Relaxed surfaces of BiSnSe2Br (C2/m)

Miller indices refer to the conventional cell with roughly a = 14.1 Å, b = 4.2 Å, c = 10.8 Å, beta = 92.0°. A slab's termination, or an adsorbate's site, needn't be the most stable one. Unless it was free, the lattice is the bulk crystal's, which may come from another functional.

A (001) slab (4 Bi, 4 Br, 8 Se and 4 Sn atoms), relaxed in r2SCAN+rVV10 with the first 11 atoms held:
20
Lattice="4.1025 0 0 -2.0513 6.7743 0 0 0 33.6098" pbc="T T F"
Bi 0 3.558 11.418
Se 2.051 1.738 12.746
Sn 2.051 6.521 13.372
Se 0 4.53 13.999
Bi 2.051 2.71 15.327
Se 0 0.898 16
Br 0 4.373 17.61
Sn 2.051 6.268 18.562
Br 2.051 1.388 19.514
Se 2.051 4.863 21.124
Bi 0 3.051 21.797
Br 0 4.396 7.741
Sn 2.051 6.37 8.115
Br 2.051 1.462 9.299
Se 2.051 5.42 10.729
Se 2.051 1.122 23.054
Sn 2.051 5.925 23.852
Se 0 3.973 24.429
Bi 2.051 1.96 25.665
Se 0 0.275 26.535

A (10-1) slab (6 Bi, 6 Br, 12 Se and 6 Sn atoms), relaxed in r2SCAN+rVV10 with the first 10 atoms held:
30
Lattice="4.1025 0 0 0 16.6681 0 0 0 26.357" pbc="T T F"
Se 2.051 4.201 11.448
Se 0 0.496 11.839
Br 0 13.443 12.744
Bi 2.051 6.569 12.863
Sn 0 3.034 13.179
Sn 2.051 11.368 13.179
Bi 2.051 16.166 13.494
Br 0 9.292 13.613
Se 0 5.571 14.518
Se 2.051 1.866 14.909
Se 0 9.673 7.096
Se 2.051 5.532 7.413
Sn 2.051 8.16 8.494
Br 2.051 1.81 8.814
Bi 0 11.534 8.96
Sn 0 16.428 9.142
Bi 0 4.829 9.196
Br 2.051 14.362 9.658
Se 2.051 10.421 10.442
Se 0 7.241 10.577
Se 0 15.494 15.78
Se 2.051 12.314 15.915
Br 2.051 8.373 16.699
Bi 0 1.238 17.161
Sn 0 6.307 17.215
Bi 0 11.202 17.397
Br 2.051 4.257 17.543
Sn 2.051 14.576 17.863
Se 2.051 0.535 18.944
Se 0 13.062 19.261

A (20-1) slab (6 Bi, 6 Br, 12 Se and 6 Sn atoms), relaxed in r2SCAN+rVV10 with the first 15 atoms held:
30
Lattice="4.1025 0 0 2.0513 12.1251 0 0 0 32.1156" pbc="T T F"
Se 2.051 10.658 11.632
Bi 4.103 4.608 12.786
Br 2.051 1.795 13.029
Se 4.103 7.32 13.287
Sn 0 0 14.159
Se 2.051 4.805 15.03
Br 4.103 10.33 15.288
Bi 2.051 7.517 15.532
Se 4.103 1.467 16.685
Sn 4.103 4.312 17.058
Se 4.103 7.156 17.431
Bi 2.051 1.107 18.585
Br 2.051 10.418 18.828
Se 2.051 3.819 19.087
Sn 4.103 8.623 19.958
Br 2.051 11.804 7.679
Br 4.105 3.573 7.902
Se 4.101 8.422 8.997
Sn 2.053 2.55 9.457
Bi 4.103 11.017 9.662
Se 2.052 4.895 10.744
Sn 2.05 7.949 10.912
Se 4.102 1.162 20.827
Br 2.052 6.806 21.02
Bi 4.102 3.792 21.448
Sn 2.051 0.675 23.08
Se 4.103 9.395 23.204
Se 2.051 3.415 23.375
Bi 2.051 9.91 24.921
Se 4.103 0.431 25.054

A (001) slab (6 Bi, 6 Br, 12 Se and 6 Sn atoms), relaxed in r2SCAN+rVV10 with the first 12 atoms held:
30
Lattice="4.1025 0 0 -2.0513 6.7743 0 0 0 43.9893" pbc="T T F"
Se 0 0.898 16
Br 0 4.373 17.61
Sn 2.051 6.268 18.562
Br 2.051 1.388 19.514
Se 2.051 4.863 21.124
Bi 0 3.051 21.797
Se 2.051 1.231 23.125
Sn 2.051 6.014 23.752
Se 0 4.023 24.378
Bi 2.051 2.203 25.706
Se 0 0.391 26.38
Br 0 3.866 27.989
Br 0 4.258 7.72
Sn 2.051 6.253 8.064
Br 2.051 1.386 9.199
Se 2.051 5.381 10.672
Bi 0 3.467 11.173
Se 2.051 1.71 12.661
Sn 2.051 6.526 13.385
Se 0 4.478 13.818
Bi 2.051 2.737 15.238
Sn 2.051 5.764 28.983
Br 2.051 0.918 29.907
Se 2.051 4.401 31.615
Bi 0 2.538 32.274
Se 2.051 0.616 33.513
Sn 2.051 5.421 34.317
Se 0 3.471 34.893
Bi 2.051 1.459 36.137
Se 2.051 6.566 37.018
